Relaxed structures from a DFT study of these cases:
- an O vacancy near the interface of amorphous Al2O3 on amorphous InGa3Zn2O8
- an O vacancy with added N near the interface of amorphous Al2O3 on amorphous InGa3Zn2O8

They can include metastable forms and reference structures, such as a clean host or a free molecule. Learned potentials proposed many of the starting structures, and made any amorphous part.

A periodic cell (Al52Ga30In10NO157Zn20, charge +2, net moment 1 μB), relaxed in r2SCAN:
270
Lattice="11 0 0 0 11 0 0 0 25.3497" pbc="T T T"
Ga 8.455 3.813 0.045
O 9.742 5.183 0.004
O 0.354 8.196 0.088
O 7.471 9.214 0.263
In 2.516 3.804 0.367
Zn 7.19 0.134 0.552
Zn 3.492 0.573 0.675
O 6.022 6.916 0.827
Ga 5.625 5.02 0.908
O 5.741 3.108 1.126
Ga 3.336 7.089 1.092
O 3.792 5.292 1.186
In 0.078 6.011 1.386
O 10.994 1.007 1.479
Ga 8.781 8.675 1.476
O 3.056 9.936 1.589
O 2.92 2.2 1.664
Zn 1.331 9.126 1.682
O 8.728 3.458 1.812
O 1.75 7.202 2.08
O 6.156 0.384 2.187
O 8.797 10.418 2.19
Zn 10.515 2.829 2.257
O 9.792 7.348 2.37
Ga 6.039 2.131 2.612
O 0.685 4.37 2.555
O 4.226 7.829 2.599
Ga 5.938 7.202 2.744
O 6.141 5.304 2.776
Ga 10.269 0.165 2.997
O 7.426 8.212 3.053
Zn 7.952 4.418 3.305
Ga 3.814 9.759 3.277
O 0.276 9.583 3.401
Ga 2.848 1.943 3.463
In 7.155 10.223 3.63
O 4.638 2.534 3.848
O 7.287 2.582 3.896
Zn 4.723 4.616 3.881
O 2.755 0.219 3.968
O 10.187 1.755 4.04
Zn 2.565 7.112 3.968
Ga 10.457 7.884 3.99
Ga 1.298 4.723 4.269
O 5.289 9.924 4.385
O 3.095 5.327 4.55
O 0.65 6.631 4.581
O 1.875 2.866 4.687
O 8.417 5.527 4.736
O 2.985 8.756 4.845
Zn 1.546 10.134 4.936
O 8.689 10.815 4.935
Ga 8.414 1.658 5.036
Zn 7.651 7.29 4.979
O 5.636 7.33 5.067
O 9.374 8.122 5.43
Ga 5.488 2.503 5.56
O 5.85 4.297 5.577
Zn 10.913 2.632 5.823
Ga 4.617 8.805 5.845
O 6.705 1.212 6.027
O 0.641 4.46 6.039
Zn 4.915 5.972 6.259
O 8.988 2.749 6.429
Zn 10.896 6.197 6.528
In 7.808 4.768 6.59
O 0.578 10.109 6.554
In 2.513 3.716 6.718
In 9.236 9.745 6.743
O 4.118 2.347 6.806
O 4.501 10.402 6.921
O 7.179 9.252 7.196
Ga 6.27 10.828 7.179
O 1.057 2.207 7.516
O 9.349 5.778 7.531
O 3.784 5.095 7.637
O 6.374 6.117 7.598
O 1.396 6.963 7.564
Zn 1.715 0.393 7.673
O 4.269 8.032 7.69
Ga 0.903 8.653 7.787
O 9.166 0.29 8.184
O 6.968 3.772 8.347
In 8.135 2.091 8.413
O 10.177 8.769 8.435
Ga 4.622 1.893 8.518
Zn 3.045 6.7 8.641
O 6.234 0.998 8.668
Ga 3.946 9.764 8.654
Ga 5.443 4.831 8.761
In 6.29 7.837 8.777
O 2.062 9.653 8.76
O 3.326 0.71 8.973
Ga 0.433 2.66 9.253
Zn 9.413 5.165 9.276
O 9.681 3.229 9.479
O 4.626 3.307 9.685
O 1.709 3.926 9.737
O 5.492 9.581 9.701
O 4.944 6.263 9.878
Ga 9.604 7.916 9.938
O 0.29 0.943 10.013
O 7.918 7.242 9.957
Ga 9.674 10.985 9.954
Zn 2.009 0.137 10.371
O 10.398 6.349 10.439
Zn 6.326 0.157 10.559
O 8.226 1.034 10.589
O 2.427 6.994 10.68
Ga 3.175 3.331 10.794
O 9.835 9.47 11.028
In 1.062 5.43 11.222
O 3.029 9.852 11.302
O 2.526 1.809 11.585
Ga 4.323 6.483 11.635
In 9.163 2.625 11.671
Zn 7.75 6.33 11.706
O 0.018 3.611 11.928
O 5.358 1.038 12.005
O 3.433 4.741 11.99
Ga 2.232 8.395 11.974
O 8.196 4.491 12.094
O 5.999 6.991 12.323
Zn 3.723 0.199 12.532
Ga 1.109 1.585 12.818
O 10.309 1.165 12.862
Ga 9.84 9.073 12.881
O 3.487 7.527 13.037
O 8.466 7.834 12.972
O 0.648 8.351 13.007
O 0.75 5.665 13.317
Ga 6.182 1.912 13.361
O 2.001 0.093 13.504
Ga 6.693 8.272 13.498
O 8.024 2.187 13.615
O 5.954 3.725 13.615
Al 0.067 4.104 13.651
Zn 4.09 4.244 13.724
Al 7.81 4.133 13.798
O 6.556 10.068 13.755
O 1.273 2.897 14.072
Al 0.765 7.09 14.296
O 9.719 10.057 14.429
Ga 9.46 0.989 14.594
O 9.562 4.119 14.569
O 7.489 5.64 14.767
Al 3.766 7.555 14.845
O 4.215 5.753 15.032
O 5.517 1.402 15.07
O 5.78 7.653 15.089
O 3.403 9.356 15.122
Al 2.041 10.529 15.154
O 2.12 6.861 15.343
O 10.362 7.325 15.296
Al 6.487 10.887 15.287
O 3.296 3.49 15.486
Al 5.888 5.828 15.622
Al 8.804 6.526 15.666
Al 1.463 2.583 15.839
O 8.083 0.423 15.891
O 10.556 1.977 15.909
Al 2.592 5.186 15.912
Al 9.981 9.032 15.934
O 2.293 1.029 16.043
O 0.704 9.716 16.037
Al 4.812 2.746 16.111
O 8.304 8.237 16.079
O 0.878 4.342 16.162
Al 9.871 3.647 16.386
O 5.858 4.159 16.457
O 5.789 9.858 16.519
Al 6.629 8.251 16.715
Al 4.119 9.42 16.76
O 8.168 2.932 16.927
O 9.032 5.251 16.917
O 4.143 7.711 17.071
O 6.725 6.403 17.188
Al 7.379 4.472 17.339
Al 8.067 1.274 17.452
O 4.383 1.995 17.61
O 2.957 10.277 17.645
O 2.723 5.363 17.671
O 1.623 2.617 17.846
Al 1.207 9.691 17.765
Al 2.75 1.104 17.897
O 10.271 9.155 18.103
Al 1.224 4.428 18.197
Al 2.957 7.043 18.188
O 1.495 8.026 18.226
O 6.63 0.694 18.311
O 10.354 3.533 18.266
O 6.958 8.587 18.441
O 9.452 0.879 18.486
O 0.157 5.8 18.514
O 0.974 0.285 18.587
Al 0.006 1.885 18.575
Al 7.332 6.894 18.922
Al 10.85 7.485 18.929
Al 9.541 5.13 18.976
Al 5.206 1.62 19.148
O 7.6 4.79 19.088
O 9.072 6.922 19.162
Al 6.481 10.116 19.306
Al 9.56 10.305 19.331
O 3.472 1.033 19.645
O 4.841 9.374 19.635
O 3.453 6.921 19.88
O 6.02 6.47 20.072
O 5.983 2.924 20.151
O 1.827 4.482 20.197
O 8.045 10.156 20.2
O 0.542 1.983 20.312
Al 1.112 0.218 20.443
Al 6.211 4.713 20.465
O 2.27 9.821 20.515
O 5.727 0.449 20.56
O 0.459 7.386 20.614
Al 3.934 10.579 20.622
Al 5.042 7.903 20.659
O 10.595 10.309 20.73
O 9.827 4.835 20.799
Al 3.025 5.592 20.929
Al 1.353 3.151 21.308
Al 1.924 8.258 21.372
Al 6.588 1.709 21.47
O 4.464 4.702 21.472
Al 0.243 5.816 21.563
O 8.308 2.138 21.745
O 6.387 8.594 21.659
Al 8.831 3.86 21.887
O 3.737 8.239 21.919
Al 7.71 9.649 21.861
O 7.285 4.792 21.953
O 1.136 0.392 22.239
O 2.756 2.494 22.235
O 2.019 6.378 22.223
O 0.562 4.181 22.489
O 3.994 10.981 22.473
Al 4.228 3.383 22.638
Al 10.832 10.152 22.558
O 9.228 9.178 22.667
O 7.112 0.104 22.834
O 5.719 2.442 22.831
O 1.008 8.756 22.904
Al 2.564 0.867 23.03
O 10.591 6.485 23.152
Al 6.787 5.692 23.386
Al 8.67 1.53 23.455
Al 4.211 7.883 23.529
Al 5.424 10.736 23.513
O 9.296 3.44 23.601
Al 9.398 7.694 23.602
O 5.348 6.585 23.668
O 10.139 0.578 23.89
O 7.811 7.049 23.895
Al 1.314 7.144 23.883
Al 10.924 4.44 24.154
O 5.279 9.119 24.207
O 4.141 3.483 24.393
O 2.042 0.726 24.685
Al 5.771 2.529 24.725
O 6.79 4.495 24.739
O 2.917 7.629 24.699
Al 6.508 7.955 24.823
O 5.182 0.795 24.921
O 7.638 1.886 24.892
O 1.275 5.537 24.912
Al 0.392 1.245 25.109
O 0.589 3.012 25.076
N 10.023 8.392 25.253

A periodic cell (Al52Ga30In10NO157Zn20, charge +2, net moment 1 μB), relaxed in r2SCAN:
270
Lattice="11 0 0 0 11 0 0 0 25.3497" pbc="T T T"
N 10.102 8.359 0.019
Ga 8.447 3.839 0.05
O 0.177 9.167 0.052
O 7.492 9.235 0.276
In 2.507 3.832 0.35
Zn 7.294 0.165 0.588
Zn 3.521 0.634 0.68
O 6.034 6.946 0.849
Ga 5.593 5.068 0.906
O 5.722 3.159 1.122
Ga 3.241 7.138 1.061
O 3.75 5.35 1.153
In 0.001 6.092 1.368
O 10.991 1.081 1.533
Ga 8.762 8.647 1.517
O 3.073 10.008 1.602
O 2.916 2.251 1.665
Zn 1.273 9.36 1.671
O 8.726 3.513 1.82
O 1.617 7.375 1.941
O 6.179 0.445 2.176
O 8.793 10.429 2.179
Zn 10.524 2.899 2.27
O 0.67 4.464 2.539
O 9.702 7.318 2.474
Ga 6.024 2.187 2.608
O 4.134 7.821 2.594
O 6.095 5.336 2.793
Ga 5.866 7.235 2.759
Ga 10.223 0.222 3.035
O 7.357 8.252 3.067
Zn 7.933 4.474 3.295
Ga 3.769 9.829 3.295
Ga 2.814 2.005 3.459
O 0.238 9.654 3.458
In 7.127 10.269 3.625
O 4.615 2.58 3.843
O 7.26 2.648 3.896
Zn 4.706 4.654 3.921
Zn 2.543 7.183 3.912
O 2.715 0.288 3.988
Ga 10.463 7.938 4.016
O 10.146 1.834 4.071
Ga 1.274 4.804 4.264
O 5.261 9.95 4.368
O 3.085 5.402 4.557
O 0.68 6.695 4.558
O 1.857 2.953 4.671
O 8.378 5.565 4.743
O 2.952 8.817 4.84
Zn 7.629 7.333 4.948
O 8.679 10.867 4.906
Ga 8.366 1.711 5.042
Zn 1.519 10.197 4.967
O 5.59 7.35 5.069
O 9.359 8.139 5.45
Ga 5.434 2.509 5.554
O 5.822 4.298 5.659
Zn 10.847 2.7 5.827
Ga 4.586 8.838 5.837
O 6.655 1.214 5.981
O 0.581 4.515 6.021
Zn 4.831 6.01 6.274
O 8.896 2.805 6.458
In 7.763 4.827 6.591
Zn 10.822 6.214 6.585
O 0.517 10.144 6.565
In 2.462 3.766 6.713
In 9.2 9.78 6.721
O 4.058 2.376 6.792
O 4.476 10.436 6.908
O 7.138 9.284 7.165
Ga 6.24 10.867 7.188
O 1.004 2.258 7.496
O 1.346 6.992 7.535
O 9.277 5.821 7.585
O 6.295 6.138 7.611
Zn 1.605 0.428 7.714
O 3.729 5.127 7.666
O 4.213 8.059 7.69
Ga 0.856 8.675 7.781
O 9.105 0.316 8.158
In 8.115 2.14 8.448
O 10.129 8.804 8.439
Ga 4.543 1.919 8.504
O 6.205 1.104 8.631
O 7.156 3.996 8.647
Ga 3.89 9.8 8.627
Zn 2.963 6.718 8.681
In 6.225 7.894 8.748
O 2.016 9.674 8.747
Ga 5.423 4.888 8.815
O 3.268 0.734 8.963
Ga 0.41 2.674 9.251
Zn 8.975 5.087 9.305
O 9.671 3.203 9.518
O 5.464 9.668 9.638
O 4.6 3.342 9.659
O 1.679 3.942 9.742
O 0.284 0.913 9.935
O 4.862 6.325 9.913
Ga 9.522 7.893 9.892
Ga 9.662 10.948 9.907
O 7.794 7.343 9.982
Zn 1.987 0.124 10.391
Zn 6.331 0.184 10.533
O 10.088 6.254 10.483
O 8.218 0.993 10.583
O 2.135 6.989 10.572
Ga 3.149 3.374 10.798
O 9.84 9.443 11.003
In 0.849 5.429 11.142
O 3.015 9.812 11.276
O 2.531 1.815 11.56
In 9.175 2.569 11.677
Zn 7.901 6.32 11.725
Ga 4.486 6.395 11.725
O 0.027 3.558 11.937
Ga 2.222 8.316 11.887
O 5.368 1.011 12.011
O 3.537 4.724 12.009
O 8.215 4.439 12.102
O 6.122 6.897 12.398
Zn 3.737 0.153 12.501
Ga 1.136 1.58 12.812
O 10.345 1.119 12.852
O 3.535 7.492 12.945
Ga 9.894 9.075 12.856
O 8.547 7.807 12.993
O 0.686 8.344 13.009
O 0.697 5.657 13.272
Ga 6.212 1.861 13.368
O 2.036 0.088 13.49
Ga 6.782 8.237 13.53
O 8.056 2.13 13.62
O 5.993 3.672 13.639
Al 0.087 4.078 13.652
Zn 4.12 4.165 13.736
Al 7.834 4.093 13.805
O 6.609 10.033 13.761
O 1.308 2.886 14.071
Al 0.768 7.064 14.277
O 9.745 10.028 14.423
Ga 9.491 0.949 14.59
O 9.584 4.069 14.577
O 7.525 5.604 14.776
Al 3.795 7.516 14.769
O 4.252 5.722 15.002
O 5.555 1.359 15.081
O 5.804 7.625 15.084
O 3.425 9.305 15.088
Al 2.069 10.497 15.129
O 2.157 6.816 15.278
O 10.397 7.291 15.325
Al 6.531 10.849 15.294
O 3.336 3.453 15.488
Al 5.917 5.802 15.616
Al 8.832 6.494 15.681
Al 1.496 2.544 15.837
O 8.124 0.378 15.906
O 10.589 1.935 15.902
Al 2.631 5.155 15.895
Al 10.004 9.005 15.933
O 2.332 0.991 16.032
O 0.733 9.692 16.019
Al 4.852 2.707 16.114
O 8.32 8.207 16.067
O 0.92 4.307 16.158
Al 9.89 3.594 16.385
O 5.88 4.133 16.458
O 5.813 9.824 16.515
Al 6.648 8.22 16.722
Al 4.144 9.374 16.726
O 8.188 2.889 16.934
O 9.057 5.205 16.923
O 4.186 7.679 17.082
O 6.755 6.376 17.183
Al 7.398 4.433 17.338
Al 8.103 1.23 17.464
O 4.423 1.959 17.613
O 2.994 10.235 17.626
O 2.757 5.337 17.656
Al 1.238 9.662 17.742
O 1.656 2.572 17.839
Al 2.792 1.062 17.891
O 10.291 9.122 18.082
Al 1.254 4.387 18.172
Al 2.981 7.02 18.17
O 1.514 7.993 18.188
O 6.668 0.65 18.325
O 10.386 3.484 18.254
O 6.999 8.56 18.446
O 9.487 0.834 18.499
O 0.184 5.758 18.484
O 1.012 0.24 18.585
Al 0.042 1.838 18.579
Al 9.566 5.091 18.942
Al 7.358 6.859 18.916
Al 10.876 7.444 18.894
O 7.617 4.764 19.083
O 9.102 6.885 19.139
Al 5.245 1.584 19.154
Al 6.527 10.083 19.328
Al 9.593 10.255 19.34
O 3.511 0.994 19.64
O 4.898 9.339 19.669
O 3.416 6.919 19.881
O 6.024 6.438 20.051
O 6.025 2.889 20.152
O 1.846 4.412 20.154
O 8.088 10.116 20.233
O 0.569 1.917 20.32
Al 1.147 0.156 20.445
Al 6.234 4.681 20.461
O 2.323 9.777 20.493
O 5.76 0.421 20.573
O 0.503 7.323 20.571
Al 3.977 10.553 20.635
Al 5.111 7.878 20.687
O 10.646 10.225 20.728
O 9.843 4.792 20.761
Al 3.056 5.519 20.857
Al 1.369 3.105 21.298
Al 2.004 8.18 21.278
O 4.491 4.659 21.432
Al 6.619 1.676 21.489
Al 0.249 5.76 21.505
O 6.467 8.526 21.69
O 8.33 2.132 21.757
Al 8.84 3.856 21.874
O 7.308 4.805 21.949
O 3.788 8.191 21.913
Al 7.767 9.616 21.907
O 2.773 2.46 22.227
O 2.07 6.272 22.16
O 1.179 0.305 22.251
O 0.57 4.141 22.465
O 4.018 10.96 22.487
Al 4.241 3.363 22.625
Al 10.909 10.052 22.563
O 9.295 9.15 22.733
O 7.13 0.086 22.841
O 5.737 2.436 22.832
O 1.074 8.631 22.847
Al 2.582 0.844 23.048
O 10.616 6.425 23.106
Al 6.841 5.715 23.393
Al 8.716 1.569 23.474
Al 4.26 7.902 23.531
Al 5.449 10.758 23.544
O 9.298 3.473 23.596
O 5.405 6.613 23.684
Al 1.432 7.01 23.714
Al 9.492 7.666 23.69
O 10.162 0.637 23.919
O 7.876 7.051 23.951
Al 10.911 4.461 24.128
O 5.305 9.137 24.225
O 4.142 3.515 24.374
O 2.917 7.62 24.636
O 2.053 0.773 24.703
Al 5.781 2.563 24.726
O 6.788 4.512 24.738
Al 6.541 7.966 24.837
O 5.184 0.837 24.924
O 7.655 1.914 24.901
O 1.257 5.584 24.886
Al 0.392 1.266 25.14
O 0.584 3.05 25.084
O 9.728 5.215 25.329

A periodic cell (Al52Ga30In10NO157Zn20, charge +1), relaxed in r2SCAN:
270
Lattice="11 0 0 0 11 0 0 0 25.3497" pbc="T T T"
Ga 8.468 3.813 0.049
O 9.775 5.13 0.004
N 0.324 8.011 0.168
O 7.454 9.211 0.276
In 2.525 3.828 0.352
Zn 7.267 0.145 0.579
Zn 3.494 0.579 0.684
O 6.118 6.875 0.818
Ga 5.642 5.008 0.904
O 5.752 3.112 1.117
Ga 3.341 7.086 1.142
O 3.825 5.296 1.21
In 0.09 6.145 1.323
Zn 1.323 9.093 1.429
O 10.973 1.052 1.49
Ga 8.754 8.649 1.48
O 2.997 9.982 1.627
O 2.916 2.22 1.656
O 8.677 3.434 1.823
O 6.17 0.422 2.18
Zn 10.505 2.877 2.242
O 1.826 7.191 2.19
O 8.788 10.418 2.165
O 9.696 7.348 2.411
O 0.621 4.449 2.532
Ga 6.03 2.162 2.618
O 4.296 7.902 2.56
Ga 5.962 7.206 2.693
O 6.125 5.312 2.803
Ga 10.264 0.171 2.982
O 7.394 8.241 3.088
Zn 7.955 4.442 3.301
Ga 3.782 9.768 3.286
O 0.246 9.609 3.426
Ga 2.823 1.966 3.453
In 7.127 10.247 3.625
O 4.615 2.587 3.841
O 7.241 2.623 3.935
Zn 4.698 4.671 3.913
O 2.767 0.26 4.016
O 10.148 1.772 4.045
Zn 2.516 7.134 4.043
Ga 10.432 7.931 3.981
Ga 1.228 4.774 4.243
O 5.266 9.965 4.394
O 1.828 2.909 4.645
O 3.061 5.332 4.631
O 0.598 6.662 4.609
O 8.386 5.553 4.738
O 2.975 8.781 4.863
Zn 1.509 10.154 4.902
O 8.642 10.841 4.94
Ga 8.391 1.685 5.042
Zn 7.619 7.321 4.974
O 5.609 7.358 5.143
O 9.342 8.139 5.437
Ga 5.468 2.519 5.541
O 5.833 4.313 5.66
Zn 10.894 2.648 5.797
Ga 4.608 8.846 5.854
O 0.587 4.481 6.022
O 6.683 1.248 6.052
Zn 4.863 6.009 6.312
O 8.94 2.791 6.444
Zn 10.83 6.208 6.546
O 0.545 10.128 6.541
In 7.783 4.816 6.591
In 2.497 3.787 6.655
In 9.207 9.763 6.727
O 4.079 2.382 6.781
O 4.487 10.432 6.938
O 7.149 9.288 7.217
Ga 6.251 10.869 7.207
O 1.042 2.237 7.487
O 1.361 6.979 7.535
O 9.297 5.82 7.577
O 6.326 6.131 7.648
Zn 1.671 0.415 7.653
O 3.75 5.119 7.685
O 4.222 8.06 7.732
Ga 0.877 8.669 7.761
O 9.128 0.306 8.169
In 8.125 2.126 8.422
O 10.152 8.788 8.43
Ga 4.552 1.923 8.496
O 7.17 3.974 8.636
O 6.207 1.096 8.663
Zn 2.972 6.711 8.685
O 2.022 9.681 8.74
Ga 3.902 9.793 8.658
Ga 5.441 4.879 8.831
In 6.231 7.895 8.772
O 3.279 0.738 8.969
Ga 0.426 2.661 9.225
Zn 9.018 5.075 9.29
O 9.686 3.193 9.505
O 4.614 3.334 9.671
O 5.463 9.659 9.686
O 1.681 3.934 9.753
O 4.879 6.311 9.934
Ga 9.541 7.89 9.885
Ga 9.667 10.958 9.923
O 0.277 0.932 9.98
O 7.81 7.359 9.999
Zn 1.976 0.123 10.371
Zn 6.33 0.193 10.549
O 10.108 6.251 10.475
O 8.221 0.995 10.596
O 2.156 6.985 10.589
Ga 3.155 3.368 10.799
O 9.851 9.443 11.004
In 0.863 5.422 11.147
O 3.002 9.821 11.278
O 2.534 1.814 11.57
In 9.174 2.581 11.671
Zn 7.891 6.33 11.723
Ga 4.472 6.4 11.736
Ga 2.22 8.322 11.897
O 5.361 1.019 12.025
O 0.02 3.567 11.951
O 3.524 4.724 12.015
O 8.205 4.449 12.101
O 6.113 6.905 12.406
Zn 3.717 0.171 12.498
Ga 1.124 1.586 12.808
O 10.332 1.13 12.862
Ga 9.886 9.084 12.859
O 3.529 7.501 12.961
O 8.538 7.818 13
O 0.677 8.352 13.011
O 0.698 5.665 13.276
Ga 6.201 1.877 13.378
O 2.018 0.092 13.496
Ga 6.771 8.245 13.535
O 8.045 2.146 13.624
O 5.981 3.689 13.644
Al 0.085 4.088 13.667
Zn 4.104 4.175 13.747
Al 7.828 4.104 13.806
O 6.599 10.04 13.771
O 1.304 2.888 14.071
Al 0.757 7.074 14.278
O 9.736 10.04 14.427
Ga 9.48 0.966 14.597
O 9.574 4.086 14.577
O 7.514 5.615 14.779
Al 3.783 7.527 14.792
O 4.237 5.731 15.012
O 5.542 1.373 15.09
O 5.795 7.632 15.091
O 3.413 9.321 15.098
Al 2.055 10.508 15.139
O 2.141 6.83 15.284
O 10.383 7.305 15.321
Al 6.515 10.86 15.301
O 3.321 3.467 15.497
Al 5.905 5.805 15.621
Al 8.821 6.508 15.682
Al 1.481 2.561 15.842
O 8.109 0.394 15.906
O 10.578 1.955 15.909
Al 2.602 5.168 15.901
Al 9.994 9.017 15.935
O 2.312 1.005 16.036
O 0.72 9.699 16.031
Al 4.836 2.721 16.125
O 0.892 4.325 16.139
O 8.31 8.221 16.073
Al 9.894 3.626 16.392
O 5.872 4.14 16.467
O 5.797 9.832 16.519
Al 6.635 8.226 16.723
Al 4.127 9.386 16.74
O 8.184 2.909 16.928
O 9.052 5.227 16.923
O 4.16 7.686 17.072
O 6.744 6.381 17.187
Al 7.397 4.45 17.345
Al 8.08 1.253 17.462
O 4.395 1.972 17.62
O 2.971 10.249 17.63
O 2.736 5.351 17.655
O 1.639 2.598 17.833
Al 1.22 9.671 17.76
Al 2.763 1.077 17.897
O 10.284 9.143 18.098
Al 1.263 4.407 18.233
Al 2.975 7.026 18.189
O 1.507 8.003 18.213
O 6.641 0.669 18.312
O 10.373 3.513 18.267
O 6.966 8.562 18.446
O 9.469 0.86 18.49
O 0.183 5.777 18.523
O 0.994 0.266 18.582
Al 0.022 1.865 18.575
Al 7.343 6.868 18.927
Al 10.863 7.466 18.924
Al 9.562 5.112 18.979
O 7.615 4.766 19.09
O 9.085 6.904 19.137
Al 5.215 1.595 19.16
Al 6.485 10.089 19.315
Al 9.569 10.287 19.338
O 3.475 1.003 19.645
O 4.845 9.346 19.637
O 3.473 6.893 19.872
O 6.027 6.44 20.066
O 5.992 2.896 20.16
O 1.885 4.423 20.155
O 8.053 10.138 20.201
O 0.558 1.968 20.305
Al 1.125 0.2 20.447
Al 6.213 4.685 20.473
O 2.273 9.794 20.517
O 5.728 0.422 20.553
O 0.438 7.398 20.614
Al 3.936 10.549 20.628
Al 5.047 7.873 20.661
O 10.602 10.305 20.733
O 9.829 4.843 20.8
Al 3.022 5.575 20.926
Al 1.363 3.143 21.303
Al 1.918 8.235 21.399
Al 6.6 1.659 21.494
O 4.47 4.691 21.475
Al 0.218 5.855 21.608
O 6.409 8.555 21.638
O 8.318 2.12 21.743
Al 8.84 3.85 21.88
O 3.747 8.214 21.925
Al 7.714 9.627 21.866
O 7.294 4.779 21.953
O 1.143 0.392 22.236
O 2.76 2.489 22.247
O 2.003 6.38 22.189
O 0.556 4.184 22.464
O 3.994 10.967 22.473
Al 4.237 3.375 22.643
Al 10.837 10.151 22.573
O 9.232 9.182 22.682
O 7.079 0.084 22.807
O 5.725 2.429 22.831
O 1.017 8.769 22.907
Al 2.568 0.856 23.037
O 10.573 6.511 23.177
Al 6.809 5.688 23.386
Al 8.72 1.564 23.461
Al 4.205 7.853 23.541
Al 5.416 10.724 23.529
O 9.312 3.415 23.587
O 5.363 6.573 23.677
Al 9.409 7.732 23.675
O 10.154 0.571 23.891
O 7.821 7.055 23.887
Al 1.261 7.199 23.988
Al 10.963 4.409 24.16
O 5.279 9.101 24.202
O 4.163 3.488 24.396
O 2.047 0.687 24.688
Al 5.781 2.518 24.721
O 6.81 4.481 24.727
O 2.939 7.608 24.734
Al 6.516 7.945 24.811
O 5.17 0.796 24.921
O 7.652 1.868 24.884
O 1.341 5.46 24.859
O 0.61 2.972 25.05
Al 0.405 1.222 25.119
O 9.926 8.441 25.241
